Relaxed structures from a DFT study of MoO2Br adsorbed on Mo(110) precovered with 10.7 O per nm²

They can include metastable forms and reference structures, such as a clean host or a free molecule. Learned potentials proposed many of the starting structures, and made any amorphous part.

A slab (BrMo65O14), relaxed in rev-vdW-DF2 with the first 32 atoms held:
80
Lattice="10.9074 0 0 -3.6358 10.2836 0 0 0 22.5" pbc="T T F"
Mo 0 0 6
Mo 2.727 0 6
Mo 5.454 0 6
Mo 8.181 0 6
Mo -0.909 2.571 6
Mo 1.818 2.571 6
Mo 4.545 2.571 6
Mo 7.272 2.571 6
Mo -1.818 5.142 6
Mo 0.909 5.142 6
Mo 3.636 5.142 6
Mo 6.363 5.142 6
Mo -2.727 7.713 6
Mo 0 7.713 6
Mo 2.727 7.713 6
Mo 5.454 7.713 6
Mo 0.909 1.285 8.226
Mo 3.636 1.285 8.226
Mo 6.363 1.285 8.226
Mo 9.089 1.285 8.226
Mo 0 3.856 8.226
Mo 2.727 3.856 8.226
Mo 5.454 3.856 8.226
Mo 8.181 3.856 8.226
Mo -0.909 6.427 8.226
Mo 1.818 6.427 8.226
Mo 4.545 6.427 8.226
Mo 7.272 6.427 8.226
Mo -1.818 8.998 8.226
Mo 0.909 8.998 8.226
Mo 3.636 8.998 8.226
Mo 6.363 8.998 8.226
Mo 6.372 5.076 10.399
Mo 0.883 5.219 10.441
Mo 9.071 5.191 10.433
Mo 5.461 7.674 10.428
Mo 5.439 0.005 10.454
Mo 10.875 0.026 10.464
Mo 2.679 0.057 10.488
Mo 7.286 2.537 10.475
Mo 1.798 2.644 10.451
Mo 4.535 2.577 10.472
Mo 9.949 2.606 10.486
Mo 3.636 5.16 10.48
Mo 2.725 7.736 10.469
Mo 8.156 7.749 10.531
Mo -0.046 7.785 10.511
Mo 4.549 10.266 10.469
Mo 0.804 1.654 12.642
Mo 7.213 6.171 12.566
Mo 6.284 1.165 12.68
Mo 3.524 1.385 12.732
Mo 5.399 3.757 12.656
Mo 2.6 3.971 12.722
Mo -0.147 4.272 12.655
Mo 4.526 6.299 12.69
Mo 1.696 6.539 12.698
Mo 6.173 8.812 12.725
Mo 3.584 8.874 12.665
Mo 0.799 9.15 12.736
Mo 9.159 1.025 12.778
Mo 8.12 3.561 12.804
Mo -0.985 6.829 12.85
Mo -2.012 9.322 12.787
O 8.955 5.181 13.649
O -0.027 0.074 13.702
O -0.69 2.61 13.7
O 7.73 1.946 13.882
O 5.016 2.188 13.873
O 2.207 2.362 13.919
O 4.111 4.699 13.878
O 1.293 4.926 13.913
O 3.228 7.27 13.856
O 2.339 9.835 13.903
O -0.52 10.1 13.938
O 0.506 7.532 13.965
O -1.957 7.883 14.437
Mo 7.248 7.16 14.795
O 5.978 8.403 14.777
Br 6.804 5.334 16.32

A slab (BrMo65O14), relaxed in rev-vdW-DF2 with the first 32 atoms held:
80
Lattice="10.9074 0 0 -3.6358 10.2836 0 0 0 22.5" pbc="T T F"
Mo 0 0 6
Mo 2.727 0 6
Mo 5.454 0 6
Mo 8.181 0 6
Mo -0.909 2.571 6
Mo 1.818 2.571 6
Mo 4.545 2.571 6
Mo 7.272 2.571 6
Mo -1.818 5.142 6
Mo 0.909 5.142 6
Mo 3.636 5.142 6
Mo 6.363 5.142 6
Mo -2.727 7.713 6
Mo 0 7.713 6
Mo 2.727 7.713 6
Mo 5.454 7.713 6
Mo 0.909 1.285 8.226
Mo 3.636 1.285 8.226
Mo 6.363 1.285 8.226
Mo 9.089 1.285 8.226
Mo 0 3.856 8.226
Mo 2.727 3.856 8.226
Mo 5.454 3.856 8.226
Mo 8.181 3.856 8.226
Mo -0.909 6.427 8.226
Mo 1.818 6.427 8.226
Mo 4.545 6.427 8.226
Mo 7.272 6.427 8.226
Mo -1.818 8.998 8.226
Mo 0.909 8.998 8.226
Mo 3.636 8.998 8.226
Mo 6.363 8.998 8.226
Mo -0.882 2.58 10.43
Mo -3.618 10.276 10.434
Mo -0.888 10.266 10.442
Mo 1.853 2.55 10.488
Mo 4.594 2.536 10.482
Mo 7.312 2.542 10.506
Mo -1.8 5.142 10.476
Mo 0.937 5.131 10.469
Mo 3.664 5.13 10.493
Mo 6.391 5.123 10.475
Mo -2.71 7.697 10.462
Mo 0.008 7.705 10.476
Mo 2.744 7.701 10.457
Mo 5.457 7.704 10.472
Mo 1.852 10.266 10.461
Mo 4.558 10.274 10.466
Mo 0.909 8.869 12.627
Mo 6.373 8.907 12.629
Mo 3.823 1.165 12.706
Mo 1.039 1.266 12.651
Mo 9.316 1.251 12.692
Mo 0.117 3.816 12.703
Mo 2.869 3.773 12.74
Mo 5.587 3.796 12.741
Mo 8.317 3.818 12.717
Mo 1.873 6.314 12.713
Mo 4.611 6.332 12.705
Mo -0.849 6.352 12.723
Mo 7.334 6.372 12.732
Mo -1.834 8.978 12.731
Mo 3.605 8.961 12.718
Mo 6.481 1.218 12.813
O 2.343 0.336 13.855
O 4.202 2.787 13.896
O 1.442 2.851 13.87
O 6.92 2.851 13.914
O 9.625 2.878 13.899
O 0.475 5.431 13.916
O 3.207 5.415 13.903
O 5.918 5.439 13.909
O 8.653 5.456 13.919
O -0.476 8.036 13.864
O 2.214 7.985 13.851
O 7.686 8.057 13.894
O 5.01 8.206 14.087
O 6.968 0.144 14.472
Mo 5.141 10.067 14.756
Br 10.147 0.583 16.535

A slab (BrMo65O14), relaxed in rev-vdW-DF2 with the first 32 atoms held:
80
Lattice="10.9074 0 0 -3.6358 10.2836 0 0 0 22.5" pbc="T T F"
Mo 0 0 6
Mo 2.727 0 6
Mo 5.454 0 6
Mo 8.181 0 6
Mo -0.909 2.571 6
Mo 1.818 2.571 6
Mo 4.545 2.571 6
Mo 7.272 2.571 6
Mo -1.818 5.142 6
Mo 0.909 5.142 6
Mo 3.636 5.142 6
Mo 6.363 5.142 6
Mo -2.727 7.713 6
Mo 0 7.713 6
Mo 2.727 7.713 6
Mo 5.454 7.713 6
Mo 0.909 1.285 8.226
Mo 3.636 1.285 8.226
Mo 6.363 1.285 8.226
Mo 9.089 1.285 8.226
Mo 0 3.856 8.226
Mo 2.727 3.856 8.226
Mo 5.454 3.856 8.226
Mo 8.181 3.856 8.226
Mo -0.909 6.427 8.226
Mo 1.818 6.427 8.226
Mo 4.545 6.427 8.226
Mo 7.272 6.427 8.226
Mo -1.818 8.998 8.226
Mo 0.909 8.998 8.226
Mo 3.636 8.998 8.226
Mo 6.363 8.998 8.226
Mo 8.266 0.002 10.439
Mo 4.54 2.564 10.441
Mo 7.279 2.566 10.444
Mo 6.32 5.132 10.433
Mo 0.077 0.003 10.453
Mo 5.526 0.014 10.465
Mo -0.883 2.576 10.463
Mo 1.824 2.564 10.453
Mo 0.875 5.147 10.5
Mo 3.607 5.148 10.526
Mo 9.035 5.152 10.477
Mo -2.671 7.691 10.457
Mo 0.047 7.697 10.472
Mo 2.774 7.686 10.512
Mo 5.505 7.687 10.464
Mo -0.834 10.27 10.463
Mo 8.104 3.775 12.605
Mo 4.004 8.987 12.627
Mo 6.759 9.021 12.629
Mo 1.061 1.218 12.714
Mo 6.487 1.206 12.676
Mo 9.191 1.231 12.711
Mo 3.767 1.256 12.723
Mo 2.66 3.73 12.683
Mo -0.097 3.793 12.669
Mo 5.457 3.773 12.69
Mo 6.781 6.392 12.698
Mo -1.433 8.991 12.673
Mo 1.279 9.021 12.683
Mo -1.364 6.33 12.819
Mo 1.345 6.391 12.868
Mo 4.082 6.37 12.942
O 0 7.672 13.723
O 8.118 7.738 13.685
O 5.398 7.795 13.659
O 9.429 2.876 13.847
O 2.676 7.849 13.768
O 2.397 0.289 13.912
O 5.136 0.336 13.907
O 7.809 0.316 13.886
O 10.561 0.311 13.897
O 1.212 2.897 13.879
O 4.051 2.884 13.897
O 2.667 5.335 13.912
O 5.571 5.288 14.201
Mo 7.078 4.334 14.991
Br -1.682 5.53 15.51
O 6.888 2.88 15.804

A slab (BrMo65O14), relaxed in rev-vdW-DF2 with the first 32 atoms held:
80
Lattice="10.9074 0 0 -3.6358 10.2836 0 0 0 22.5" pbc="T T F"
Mo 0 0 6
Mo 2.727 0 6
Mo 5.454 0 6
Mo 8.181 0 6
Mo -0.909 2.571 6
Mo 1.818 2.571 6
Mo 4.545 2.571 6
Mo 7.272 2.571 6
Mo -1.818 5.142 6
Mo 0.909 5.142 6
Mo 3.636 5.142 6
Mo 6.363 5.142 6
Mo -2.727 7.713 6
Mo 0 7.713 6
Mo 2.727 7.713 6
Mo 5.454 7.713 6
Mo 0.909 1.285 8.226
Mo 3.636 1.285 8.226
Mo 6.363 1.285 8.226
Mo 9.089 1.285 8.226
Mo 0 3.856 8.226
Mo 2.727 3.856 8.226
Mo 5.454 3.856 8.226
Mo 8.181 3.856 8.226
Mo -0.909 6.427 8.226
Mo 1.818 6.427 8.226
Mo 4.545 6.427 8.226
Mo 7.272 6.427 8.226
Mo -1.818 8.998 8.226
Mo 0.909 8.998 8.226
Mo 3.636 8.998 8.226
Mo 6.363 8.998 8.226
Mo 0.032 0.01 10.413
Mo -2.686 7.682 10.425
Mo 5.459 7.69 10.428
Mo 4.572 2.55 10.485
Mo 7.305 2.547 10.485
Mo -0.896 2.556 10.478
Mo 1.839 2.564 10.487
Mo -1.795 5.125 10.474
Mo 0.921 5.127 10.482
Mo 3.654 5.128 10.489
Mo 6.394 5.13 10.481
Mo 0.022 7.688 10.465
Mo 2.732 7.699 10.463
Mo -0.887 10.264 10.475
Mo 1.862 10.256 10.494
Mo 4.589 10.254 10.48
Mo 6.552 8.914 12.559
Mo -1.688 8.99 12.641
Mo 1.021 1.247 12.697
Mo 3.769 1.23 12.728
Mo 9.238 1.22 12.722
Mo 5.538 3.736 12.725
Mo 0.079 3.812 12.732
Mo 8.268 3.769 12.719
Mo 4.598 6.322 12.675
Mo -0.902 6.406 12.742
Mo 1.876 6.355 12.721
Mo 7.283 6.361 12.675
Mo 1.017 8.935 12.712
Mo 6.508 1.184 12.764
Mo 2.808 3.791 12.755
Mo 3.766 8.823 12.779
O 2.323 0.311 13.868
O 5.078 0.288 13.901
O 6.856 2.828 13.911
O 1.397 2.862 13.912
O 4.127 2.852 13.934
O 9.58 2.855 13.916
O 3.211 5.437 13.906
O 5.907 5.41 13.865
O 0.448 5.455 13.897
O 8.588 5.473 13.886
O -0.473 8.045 13.885
O 2.311 8.003 13.923
O 7.807 0.25 14.106
O 10.419 0.179 14.057
Mo 5.42 9.104 14.735
Br 5.398 7.411 16.402

A slab (BrMo65O14), relaxed in rev-vdW-DF2 with the first 32 atoms held:
80
Lattice="10.9074 0 0 -3.6358 10.2836 0 0 0 22.5" pbc="T T F"
Mo 0 0 6
Mo 2.727 0 6
Mo 5.454 0 6
Mo 8.181 0 6
Mo -0.909 2.571 6
Mo 1.818 2.571 6
Mo 4.545 2.571 6
Mo 7.272 2.571 6
Mo -1.818 5.142 6
Mo 0.909 5.142 6
Mo 3.636 5.142 6
Mo 6.363 5.142 6
Mo -2.727 7.713 6
Mo 0 7.713 6
Mo 2.727 7.713 6
Mo 5.454 7.713 6
Mo 0.909 1.285 8.226
Mo 3.636 1.285 8.226
Mo 6.363 1.285 8.226
Mo 9.089 1.285 8.226
Mo 0 3.856 8.226
Mo 2.727 3.856 8.226
Mo 5.454 3.856 8.226
Mo 8.181 3.856 8.226
Mo -0.909 6.427 8.226
Mo 1.818 6.427 8.226
Mo 4.545 6.427 8.226
Mo 7.272 6.427 8.226
Mo -1.818 8.998 8.226
Mo 0.909 8.998 8.226
Mo 3.636 8.998 8.226
Mo 6.363 8.998 8.226
Mo 7.233 2.592 10.435
Mo 9.971 2.612 10.431
Mo 6.323 5.185 10.435
Mo -2.727 7.769 10.437
Mo 2.714 0.012 10.466
Mo 8.169 0 10.471
Mo 10.863 0.047 10.492
Mo 1.792 2.584 10.468
Mo 4.521 2.565 10.459
Mo 0.901 5.149 10.47
Mo 3.65 5.141 10.523
Mo 9.045 5.177 10.487
Mo -0.011 7.729 10.485
Mo 2.731 7.699 10.453
Mo 5.438 7.734 10.468
Mo 1.81 10.267 10.465
Mo 7.989 4.029 12.619
Mo 7.265 6.827 12.633
Mo 6.3 1.168 12.659
Mo 3.517 1.264 12.717
Mo 0.788 1.39 12.719
Mo 8.95 1.534 12.687
Mo 5.322 3.618 12.716
Mo 2.585 3.818 12.734
Mo -0.142 3.953 12.702
Mo 1.733 6.4 12.67
Mo 3.622 8.866 12.68
Mo 0.842 9.01 12.731
Mo -1.891 9.147 12.722
Mo -0.96 6.524 12.751
Mo 6.277 9.138 12.8
Mo 4.731 6.2 12.903
O 6.431 5.202 13.603
O -1.533 4.89 13.84
O 3.285 7.171 13.781
O 5.009 2.058 13.934
O 2.213 2.201 13.928
O -0.549 2.331 13.906
O 4.02 4.576 13.934
O 1.295 4.789 13.9
O 0.483 7.384 13.903
O -2.261 7.509 13.932
O -0.447 9.928 13.941
O -3.236 10.051 13.93
O 2.408 9.87 14.063
O 5.077 9.171 14.445
Mo 7.731 0.442 14.742
Br 7.982 2.002 16.53

A slab (Mo64O12), relaxed in rev-vdW-DF2 with the first 32 atoms held:
76
Lattice="10.9074 0 0 -3.6358 10.2836 0 0 0 22.5" pbc="T T F"
Mo 0 0 6
Mo 2.727 0 6
Mo 5.454 0 6
Mo 8.181 0 6
Mo -0.909 2.571 6
Mo 1.818 2.571 6
Mo 4.545 2.571 6
Mo 7.272 2.571 6
Mo -1.818 5.142 6
Mo 0.909 5.142 6
Mo 3.636 5.142 6
Mo 6.363 5.142 6
Mo -2.727 7.713 6
Mo 0 7.713 6
Mo 2.727 7.713 6
Mo 5.454 7.713 6
Mo 0.909 1.285 8.226
Mo 3.636 1.285 8.226
Mo 6.363 1.285 8.226
Mo 9.089 1.285 8.226
Mo 0 3.856 8.226
Mo 2.727 3.856 8.226
Mo 5.454 3.856 8.226
Mo 8.181 3.856 8.226
Mo -0.909 6.427 8.226
Mo 1.818 6.427 8.226
Mo 4.545 6.427 8.226
Mo 7.272 6.427 8.226
Mo -1.818 8.998 8.226
Mo 0.909 8.998 8.226
Mo 3.636 8.998 8.226
Mo 6.363 8.998 8.226
Mo 1.854 10.256 10.445
Mo 4.57 10.268 10.411
Mo 1.839 2.548 10.49
Mo 4.582 2.536 10.481
Mo 7.295 2.54 10.488
Mo -0.898 2.552 10.473
Mo -1.808 5.137 10.488
Mo 0.922 5.13 10.483
Mo 3.656 5.13 10.482
Mo 6.39 5.124 10.476
Mo -2.701 7.693 10.46
Mo 0.014 7.706 10.49
Mo 2.755 7.707 10.464
Mo 5.479 7.704 10.469
Mo -3.622 10.258 10.457
Mo -0.885 10.262 10.464
Mo 6.529 1.185 12.645
Mo 6.342 9.002 12.584
Mo 3.83 1.163 12.723
Mo 1.029 1.288 12.65
Mo 9.266 1.261 12.664
Mo 0.115 3.843 12.737
Mo 2.858 3.768 12.727
Mo 5.576 3.779 12.732
Mo 8.314 3.846 12.732
Mo 1.86 6.325 12.725
Mo 4.564 6.292 12.656
Mo -0.868 6.38 12.739
Mo 0.956 8.899 12.659
Mo 3.658 8.948 12.668
Mo -1.82 9.008 12.741
Mo 7.26 6.418 12.754
O 6.919 2.74 13.844
O 2.343 0.364 13.861
O 4.197 2.795 13.888
O 9.629 2.817 13.888
O 1.429 2.864 13.885
O 3.191 5.417 13.9
O 5.872 5.449 13.903
O 0.452 5.454 13.942
O 8.602 5.48 13.92
O 2.336 8.032 13.861
O -0.455 8.075 13.873
O 7.596 8.13 13.862
